Relaxed crystal structures

Cu2ZnSiTe4 (I-4), relaxed in r2SCANh:
{"group": "I-4", "cell": {"a": 5.987, "c": 11.848}, "sites": [["Cu", "2a", 0, 0, 0], ["Si", "2b", 0, 0, 0.5], ["Cu", "2c", 0, 0.5, 0.25], ["Zn", "2d", 0, 0.5, 0.75], ["Te", "8g", 0.2485, 0.2588, 0.1231]]}

Cu2BeSiTe4 (I-42m), relaxed in r2SCANh:
{"group": "I-42m", "cell": {"a": 5.795, "c": 11.923}, "sites": [["Be", "2a", 0, 0, 0], ["Si", "2b", 0, 0, 0.5], ["Cu", "4d", 0, 0.5, 0.25], ["Te", "8i", 0.2453, 0.2453, 0.1234]]}

CuSiAsSe (Pmn21), relaxed in r2SCAN:
{"group": "Pmn2_1", "cell": {"a": 3.845, "b": 7.753, "c": 5.535}, "sites": [["Si", "2a", 0, 0.1247, 0], ["Cu", "2a", 0, 0.636, 0.036], ["As", "2a", 0, 0.8687, 0.7633], ["Se", "2a", 0, 0.3767, 0.7928]]}

Cu2BeSiTe4 (P-42m), relaxed in r2SCAN:
{"group": "P-42m", "cell": {"a": 5.805, "c": 5.956}, "sites": [["Be", "1a", 0, 0, 0], ["Si", "1d", 0.5, 0.5, 0], ["Cu", "2f", 0.5, 0, 0.5], ["Te", "4n", 0.2428, 0.2428, 0.2483]]}

Cu2ZnSiTe4 (P-42c), relaxed in r2SCAN:
{"group": "P-42c", "cell": {"a": 5.971, "c": 11.919}, "sites": [["Cu", "2e", 0, 0, 0], ["Si", "2f", 0.5, 0.5, 0], ["Cu", "2d", 0, 0.5, 0.25], ["Zn", "2b", 0.5, 0, 0.25], ["Te", "8n", 0.2429, 0.2543, 0.1227]]}

Cu2ZnSiTe4 (Pc), relaxed in r2SCAN:
{"group": "Pn", "cell": {"a": 8.415, "b": 7.272, "c": 6.948, "beta": 90.04}, "sites": [["Cu", "2a", 0, 0.8427, 0], ["Si", "2a", 0.4995, 0.8294, -0.0007], ["Cu", "2a", 0.2511, 0.3303, 0.0047], ["Zn", "2a", 0.7464, 0.3264, 0.0018], ["Te", "2a", 0.9926, 0.8433, 0.3706], ["Te", "2a", 0.5054, 0.8284, 0.367], ["Te", "2a", 0.2495, 0.3291, 0.3736], ["Te", "2a", 0.7494, 0.3356, 0.384]]}
